Relaxed point defects in CdAs2 (I4122)

Each is one defect in a periodic cell, named by the atoms that it adds and removes. Nearby atoms may have rearranged, and its site needn't be the most stable one. Unless it was free, the lattice is the bulk crystal's, which may come from another functional.

One As vacancy (As31Cd16, atomic moments summing to 0.5 μB), loosely relaxed in r2SCAN+rVV10:
47
Lattice="-7.9808 7.9808 0 -7.9808 -7.9808 0 -7.9808 0 9.3812" pbc="T T T"
Cd -15.822 -0.165 0.064
As -11.452 -2.025 0.608
As -3.468 -1.961 0.556
As -4.484 1.998 0.582
Cd -7.847 -3.825 1.101
Cd -7.984 4.012 1.172
As -13.777 0.916 1.424
As -9.996 -0.426 1.738
As -5.982 0.469 1.754
As -9.926 7.507 1.778
Cd -11.962 -4.044 2.355
Cd -12.253 4.49 2.519
As -15.48 2.001 2.826
As -8.509 -1.962 2.923
As -7.503 1.997 2.916
As -16.426 -2.018 2.966
Cd -12.151 -0.043 3.393
Cd -3.965 0.05 3.524
As -13.961 -4.477 4.107
As -10.002 -3.501 4.095
As -14.036 3.465 4.141
As -9.968 4.419 4.107
Cd -15.934 0.047 4.63
Cd -8.061 0.04 4.669
As -12.445 1.984 5.24
As -12.444 -5.97 5.305
As -11.541 -1.992 5.273
As -11.464 5.989 5.273
Cd -15.939 -4.038 5.914
Cd -16.044 3.954 5.878
As -17.946 -0.424 6.438
As -13.959 0.489 6.438
As -6.053 0.529 6.404
As -10.001 -0.482 6.451
Cd -11.948 3.947 7.02
Cd -12.153 -3.941 7.15
As -16.423 -1.969 7.577
As -8.512 -2.024 7.622
As -15.483 1.997 7.629
As -15.478 -5.987 7.719
Cd -20.23 -0.491 8.028
Cd -11.96 0.058 8.191
As -17.907 -3.51 8.767
As -13.965 3.526 8.791
As -17.979 4.418 8.805
As -13.78 -4.898 9.121
Cd -15.963 -0.02 9.372
